Relaxed surfaces of Cu7As (P-6m2)

Miller indices refer to the conventional cell with roughly a = 5.1 Å, c = 4.2 Å. A slab's termination, or an adsorbate's site, needn't be the most stable one. Unless it was free, the lattice is the bulk crystal's, which may come from another functional.

A (0001) slab (2 As and 14 Cu atoms), relaxed in RPBE with the first 8 atoms held:
16
Lattice="5.2991 0 0 -2.6495 4.5891 0 0 0 20.5681" pbc="T T F"
Cu 0 0 5.844
Cu 2.65 0.028 5.842
Cu 1.349 2.28 5.842
Cu 3.95 2.28 5.842
Cu 1.314 0.759 7.963
Cu 3.985 0.759 7.963
As 0 3.059 7.963
Cu 2.65 3.072 7.963
Cu 0 0 10.077
Cu 2.65 0.009 10.104
Cu 1.333 2.29 10.104
Cu 3.966 2.29 10.104
Cu 1.311 0.757 12.188
Cu 3.988 0.757 12.188
Cu 2.65 3.075 12.188
As 0 3.059 12.28

A (0001) slab with CO added as an adsorbate (2 As, 1 C, 14 Cu and 1 O atoms), relaxed in RPBE with the first 8 atoms held:
18
Lattice="5.2991 0 0 -2.6495 4.5891 0 0 0 20.5681" pbc="T T F"
As 0 3.059 5.797
Cu 1.312 0.757 5.864
Cu 3.987 0.757 5.864
Cu 2.65 3.074 5.864
Cu 0 0 7.963
Cu 2.65 0.034 7.963
Cu 1.355 2.277 7.963
Cu 3.944 2.277 7.963
Cu 1.304 0.771 10.086
Cu 3.995 0.771 10.086
Cu 2.65 3.071 10.058
As 0 3.053 10.195
Cu 2.65 0.001 12.157
Cu 1.362 2.228 12.306
Cu 3.937 2.228 12.306
Cu 2.65 4.573 12.286
C 2.65 3.137 13.711
O 2.65 3.092 14.888

A (0001) slab with CO added as an adsorbate (2 As, 1 C, 14 Cu and 1 O atoms), relaxed in RPBE with the first 8 atoms held:
18
Lattice="5.2991 0 0 -2.6495 4.5891 0 0 0 20.5681" pbc="T T F"
As 0 3.059 5.797
Cu 1.312 0.757 5.864
Cu 3.987 0.757 5.864
Cu 2.65 3.074 5.864
Cu 0 0 7.963
Cu 2.65 0.034 7.963
Cu 1.355 2.277 7.963
Cu 3.944 2.277 7.963
Cu 1.313 0.744 10.068
As -0.048 3.086 10.136
Cu 2.662 3.08 10.068
Cu 3.969 0.767 10.159
Cu 1.318 2.299 12.108
Cu 5.272 0.016 12.28
Cu 2.613 0.059 12.337
Cu 3.905 2.298 12.337
C -1.305 3.815 13.726
O -1.364 3.847 14.901

A (0001) slab with CO added as an adsorbate (2 As, 1 C, 14 Cu and 1 O atoms), relaxed in RPBE with the first 8 atoms held:
18
Lattice="5.2991 0 0 -2.6495 4.5891 0 0 0 20.5681" pbc="T T F"
As 0 3.059 5.797
Cu 1.312 0.757 5.864
Cu 3.987 0.757 5.864
Cu 2.65 3.074 5.864
Cu 0 0 7.963
Cu 2.65 0.034 7.963
Cu 1.355 2.277 7.963
Cu 3.944 2.277 7.963
Cu 1.293 0.746 10.069
Cu 4.007 0.746 10.07
Cu 2.65 3.096 10.069
As -0.001 3.06 10.157
Cu 2.65 0.051 12.166
Cu 1.368 2.27 12.165
Cu 3.931 2.269 12.166
Cu -0.001 0 12.308
C -2.617 4.57 14.175
O -2.597 4.559 15.329
